Relaxed surfaces of PbSc3Te6 (R-3)

Miller indices refer to the conventional cell with roughly a = 7.1 Å, c = 23.6 Å. A slab's termination, or an adsorbate's site, needn't be the most stable one. Unless it was free, the lattice is the bulk crystal's, which may come from another functional.

A (0001) slab (4 Pb, 12 Sc and 24 Te atoms), relaxed in r2SCAN:
40
Lattice="7.08 0 0 0 12.2629 0 0 0 30.6121" pbc="T T F"
Pb 7.023 12.255 7.912
Te 2.374 0 9.643
Te 2.391 4.119 9.638
Te 2.357 8.126 9.647
Te 5.865 2.112 9.659
Te 5.945 6.139 9.657
Te 5.86 10.144 9.667
Sc 3.473 2.103 11.393
Sc 0.081 4.153 11.361
Sc 3.589 6.126 11.362
Sc 0.063 8.113 11.4
Sc 3.457 10.145 11.372
Sc 7.038 0.002 11.466
Te 4.645 0.013 13.06
Te 1.165 2.021 13.131
Te 4.742 4.07 13.09
Te 4.763 8.166 13.101
Te 1.118 10.218 13.138
Te 1.266 6.154 13.166
Pb 0.007 4.134 15.295
Pb 3.533 10.172 15.317
Te 2.274 8.152 17.446
Te 2.375 0.023 17.481
Te 2.422 4.088 17.474
Te 5.857 6.141 17.512
Te 5.878 10.237 17.522
Te 5.975 2.031 17.552
Sc 3.582 2.042 19.146
Sc 0.083 4.162 19.24
Sc 3.477 6.194 19.213
Sc 0.067 12.203 19.219
Sc 7.031 8.181 19.25
Sc 3.459 10.153 19.251
Te 4.76 4.162 20.945
Te 1.166 2.044 20.969
Te 1.183 6.181 20.965
Te 4.675 8.168 20.955
Te 1.149 10.188 20.974
Te 4.755 12.195 20.953
Pb 3.597 2.052 22.7

A (0001) slab (2 Pb, 6 Sc and 12 Te atoms), relaxed in r2SCAN with the first 7 atoms held:
20
Lattice="7.08 0 0 -3.54 6.1315 0 0 0 28.4141" pbc="T T F"
Sc 0 4.088 11.349
Sc 0 0 11.407
Sc 3.54 2.044 11.378
Te 4.723 0.02 13.108
Te 1.196 2.032 13.108
Te 4.702 4.08 13.108
Pb 0 4.088 15.306
Pb 0 0 7.889
Te 2.428 0.006 9.585
Te 5.861 2.1 9.585
Te 2.331 4.026 9.585
Te 2.345 0.023 17.385
Te 5.887 2.019 17.385
Te 2.388 4.089 17.385
Sc 0 0 19.146
Sc 3.54 2.044 19.142
Sc 0 4.088 19.176
Te 4.725 0.012 20.844
Te 1.188 2.033 20.844
Te 4.707 4.086 20.844
